Relaxed structures: Pm-3m LaSn3(100) on Fm-3m MgO(100)

2 cells of LaSn3(100) on 5 of MgO(100), with [01-1] along [01-3]; the film is strained by −2.1% and −2.1% in the plane and +2.6% along its normal. The learned potential PET-MAD placed the film on the substrate, for up to three pairs of terminations. DFT then relaxed up to 6 Å on each side of the interface, with the rest of the substrate held and the rest of the film rigid, and the same atoms of each slab alone.

The interface (6 La, 45 Mg, 45 O and 18 Sn atoms), relaxed in r2SCAN+rVV10:
114
Lattice="2.9591 5.9181 0 -5.9181 2.9591 0 0 0 46.08" pbc="T T F"
O -1.482 1.479 6.956
Mg -2.962 2.959 6.972
Mg -0.003 2.959 6.972
O -4.441 4.438 6.956
O -1.482 4.438 6.956
O 1.477 4.438 6.956
Mg -2.962 5.918 6.972
Mg -0.003 5.918 6.972
Mg 2.956 5.918 6.972
O -1.482 7.397 6.956
Mg -1.482 1.479 9.06
O -2.962 2.958 9.079
O -0.003 2.959 9.079
Mg -4.441 4.439 9.06
Mg -1.482 4.439 9.06
Mg 1.477 4.439 9.06
O -2.962 5.918 9.079
O -0.003 5.918 9.079
O 2.956 5.918 9.079
Mg -1.482 7.397 9.06
O -1.481 1.479 11.172
Mg -2.961 2.959 11.154
Mg -0.002 2.959 11.154
O -4.44 4.438 11.172
O -1.481 4.438 11.172
O 1.478 4.438 11.172
Mg -2.961 5.918 11.154
Mg -0.002 5.918 11.154
Mg 2.957 5.918 11.154
O -1.481 7.397 11.172
O 0 0 13.254
Mg -1.48 1.48 13.254
O -2.959 2.959 13.254
O 0 2.959 13.254
Mg -4.439 4.439 13.254
Mg -1.48 4.439 13.254
Mg 1.48 4.439 13.254
O -2.959 5.918 13.254
O 0 5.918 13.254
Mg -1.48 7.398 13.254
Mg 0 0 15.347
O -1.48 1.48 15.347
Mg -2.959 2.959 15.347
Mg 0 2.959 15.347
O -4.439 4.439 15.347
O -1.48 4.439 15.347
O 1.48 4.439 15.347
Mg -2.959 5.918 15.347
Mg 0 5.918 15.347
O -1.48 7.398 15.347
O 0 0 17.439
Mg -1.48 1.48 17.439
O -2.959 2.959 17.439
O 0 2.959 17.439
Mg -4.439 4.439 17.439
Mg -1.48 4.439 17.439
Mg 1.48 4.439 17.439
O -2.959 5.918 17.439
O 0 5.918 17.439
Mg -1.48 7.398 17.439
O -1.48 1.481 19.543
Mg -5.914 2.961 19.539
Mg -2.959 2.959 19.547
Mg -0.003 2.958 19.538
O -4.438 4.438 19.542
O -1.481 4.439 19.542
O 1.48 4.439 19.533
Mg -2.957 5.915 19.538
Mg -0.001 5.922 19.539
O -1.479 7.398 19.542
O -0.006 2.965 21.634
Mg 1.48 4.44 21.605
O -2.964 5.913 21.635
O 0.005 5.926 21.635
O -2.952 8.873 21.636
Mg -1.476 1.491 21.654
O -2.96 2.959 21.669
Mg -4.442 4.428 21.653
Mg -1.49 4.443 21.653
Mg -1.469 7.395 21.654
Mg -0.014 2.997 23.715
O 1.481 4.44 23.659
Mg -2.995 5.903 23.718
Mg 0.036 5.932 23.718
Mg -2.944 8.844 23.722
O -1.439 1.496 23.786
Mg -2.957 2.961 23.849
O -4.479 4.427 23.787
O -1.493 4.479 23.78
O -1.465 7.357 23.794
Sn 1.475 4.461 26.259
La 0.002 1.504 26.823
La -1.475 5.966 26.822
Sn -2.948 3.003 27.175
Sn -0.687 3.744 29.186
Sn -3.698 5.262 29.189
Sn 0.748 6.659 29.192
Sn -2.248 8.175 29.194
La 0.007 1.52 31.646
Sn -2.952 3 31.646
Sn 1.487 4.479 31.646
La -1.472 5.959 31.646
Sn -0.732 3.739 34.098
Sn -3.692 5.219 34.098
Sn 0.747 6.699 34.098
Sn -2.212 8.178 34.098
La 0.009 1.522 36.407
La -1.47 5.96 36.407
Sn -2.947 3.002 37.062
Sn 1.491 4.481 37.062
Sn -0.73 3.751 39.195
Sn -3.686 5.227 39.196
Sn 0.753 6.706 39.196
Sn -2.209 8.19 39.195

The strained slab of Pm-3m LaSn3(100) alone (6 La and 18 Sn atoms), relaxed in r2SCAN+rVV10:
24
Lattice="2.9591 5.9181 0 -5.9181 2.9591 0 0 0 25.6" pbc="T T F"
Sn -2.946 3.022 6.474
Sn 1.493 4.501 6.474
La 0.013 1.543 6.681
La -1.466 5.981 6.681
Sn -0.721 3.764 8.957
Sn -3.683 5.243 8.956
Sn 0.756 6.723 8.956
Sn -2.201 8.203 8.957
La 0.017 1.543 11.379
Sn -2.942 3.023 11.379
Sn 1.497 4.502 11.379
La -1.462 5.982 11.379
Sn -0.722 3.763 13.832
Sn -3.681 5.242 13.832
Sn 0.757 6.722 13.832
Sn -2.202 8.201 13.832
La 0.019 1.545 16.14
La -1.46 5.984 16.14
Sn -2.937 3.025 16.796
Sn 1.501 4.504 16.796
Sn -0.72 3.775 18.928
Sn -3.676 5.25 18.93
Sn 0.763 6.729 18.93
Sn -2.199 8.213 18.928

The interface (6 La, 45 Mg, 45 O and 18 Sn atoms), relaxed in r2SCAN+rVV10:
114
Lattice="2.9591 5.9181 0 -5.9181 2.9591 0 0 0 46.08" pbc="T T F"
O -1.482 1.479 6.936
O -4.441 4.438 6.936
O -1.482 4.438 6.936
O 1.477 4.438 6.936
O -1.482 7.397 6.936
Mg -2.962 2.959 6.952
Mg -0.003 2.959 6.952
Mg -2.962 5.918 6.952
Mg -0.003 5.918 6.952
Mg 2.956 5.918 6.952
Mg -1.482 1.479 9.04
Mg -4.441 4.439 9.04
Mg -1.482 4.439 9.04
Mg 1.477 4.439 9.04
Mg -1.482 7.397 9.04
O -2.962 2.958 9.059
O -0.003 2.959 9.059
O -2.962 5.918 9.059
O -0.003 5.918 9.059
O 2.956 5.918 9.059
Mg -2.961 2.959 11.134
Mg -0.002 2.959 11.134
Mg -2.961 5.918 11.134
Mg -0.002 5.918 11.134
Mg 2.957 5.918 11.134
O -1.481 1.479 11.152
O -4.44 4.438 11.152
O -1.481 4.438 11.152
O 1.478 4.438 11.152
O -1.481 7.397 11.152
O 0 0 13.235
Mg -1.48 1.48 13.235
O -2.959 2.959 13.235
O 0 2.959 13.235
Mg -4.439 4.439 13.235
Mg -1.48 4.439 13.235
Mg 1.48 4.439 13.235
O -2.959 5.918 13.235
O 0 5.918 13.235
Mg -1.48 7.398 13.235
Mg 0 0 15.327
O -1.48 1.48 15.327
Mg -2.959 2.959 15.327
Mg 0 2.959 15.327
O -4.439 4.439 15.327
O -1.48 4.439 15.327
O 1.48 4.439 15.327
Mg -2.959 5.918 15.327
Mg 0 5.918 15.327
O -1.48 7.398 15.327
O 0 0 17.419
Mg -1.48 1.48 17.419
O -2.959 2.959 17.419
O 0 2.959 17.419
Mg -4.439 4.439 17.419
Mg -1.48 4.439 17.419
Mg 1.48 4.439 17.419
O -2.959 5.918 17.419
O 0 5.918 17.419
Mg -1.48 7.398 17.419
Mg 0 0 19.52
O -1.48 1.479 19.52
Mg -2.959 2.959 19.52
Mg 0 2.959 19.52
O -4.439 4.439 19.521
O -1.48 4.439 19.52
O 1.479 4.438 19.52
Mg -2.959 5.918 19.52
Mg 0 5.918 19.519
O -1.479 7.398 19.52
Mg -1.48 1.479 21.623
O -2.958 2.958 21.62
O -0.001 2.96 21.62
Mg -4.439 4.438 21.624
Mg -1.48 4.439 21.623
Mg 1.479 4.438 21.623
O -2.959 5.919 21.62
O 0 5.918 21.62
O 2.958 5.917 21.62
Mg -1.48 7.398 21.623
O -1.482 1.48 23.742
Mg -5.913 2.96 23.716
Mg -2.96 2.964 23.716
Mg 0 2.954 23.714
O -4.439 4.439 23.73
O -1.477 4.438 23.742
O 1.479 4.441 23.742
Mg -2.963 5.917 23.716
Mg -0.001 5.919 23.712
O -1.48 7.395 23.739
Sn -0.695 0.787 27
Sn -3.743 2.26 26.99
Sn 0.85 3.753 26.972
Sn -2.206 5.224 27.002
Sn -1.452 3.004 29.189
Sn -2.931 7.442 29.228
La 0.028 5.962 29.725
La -4.411 4.483 29.761
Sn -0.713 0.784 32.053
Sn -3.672 2.263 32.053
Sn 0.767 3.743 32.053
Sn -2.192 5.222 32.053
Sn -1.453 3.003 34.505
La -4.412 4.482 34.505
La 0.027 5.962 34.505
Sn -2.932 7.441 34.505
Sn -0.717 0.788 36.884
Sn -3.672 2.269 36.882
Sn 0.767 3.749 36.882
Sn -2.197 5.227 36.884
Sn -1.464 3.002 39.21
La -4.423 4.484 39.2
La 0.015 5.964 39.2
Sn -2.943 7.44 39.21

The strained slab of Pm-3m LaSn3(100) alone (6 La and 18 Sn atoms), relaxed in r2SCAN+rVV10:
24
Lattice="2.9591 5.9181 0 -5.9181 2.9591 0 0 0 25.6" pbc="T T F"
Sn -0.716 0.788 6.66
Sn -3.677 2.269 6.659
Sn 0.761 3.749 6.659
Sn -2.195 5.226 6.66
Sn -1.457 3.006 8.851
Sn -2.937 7.444 8.851
La -4.416 4.485 9.46
La 0.022 5.965 9.46
Sn -0.718 0.785 11.766
Sn -3.678 2.264 11.766
Sn 0.761 3.744 11.766
Sn -2.198 5.223 11.766
Sn -1.458 3.004 14.218
La -4.417 4.484 14.218
La 0.021 5.963 14.218
Sn -2.938 7.443 14.218
Sn -0.723 0.79 16.597
Sn -3.677 2.271 16.595
Sn 0.761 3.75 16.595
Sn -2.202 5.228 16.597
Sn -1.469 3.003 18.923
La -4.429 4.485 18.913
La 0.01 5.965 18.913
Sn -2.949 7.441 18.923
